Relaxed structures: Fm-3m Rh(111) on R3m MoS2(0001)

4 cells of Rh(111) on 3 of MoS2(0001), with [1-10] along [10-10]; the film is strained by +2.6% and +2.6% in the plane and −1.2% along its normal. The learned potential PET-MAD placed the film on the substrate, for up to three pairs of terminations. DFT then relaxed up to 6 Å on each side of the interface, with the rest of the substrate held and the rest of the film rigid, and the same atoms of each slab alone.

The strained slab of Fm-3m Rh(111) alone (Rh24), relaxed in r2SCAN+rVV10:
24
Lattice="0 5.5037 0 -4.7663 -2.7519 0 0 0 24" pbc="T T F"
Rh -3.135 -0.007 6.676
Rh -0.752 1.367 6.678
Rh -3.135 2.745 6.677
Rh -0.748 4.118 6.677
Rh -4.726 -0.007 8.773
Rh -2.344 1.37 8.772
Rh -4.725 2.746 8.772
Rh -2.341 4.122 8.772
Rh -3.929 -1.382 10.908
Rh -1.548 -0.004 10.908
Rh -3.931 1.371 10.91
Rh -1.547 2.748 10.91
Rh -3.136 -0.003 13.088
Rh -0.753 1.373 13.088
Rh -3.136 2.749 13.088
Rh -0.753 4.125 13.088
Rh -4.728 -0.008 15.227
Rh -2.345 1.368 15.227
Rh -4.728 2.744 15.227
Rh -2.345 4.12 15.227
Rh -3.931 -1.383 17.324
Rh -1.548 -0.007 17.324
Rh -3.931 1.369 17.324
Rh -1.548 2.745 17.324
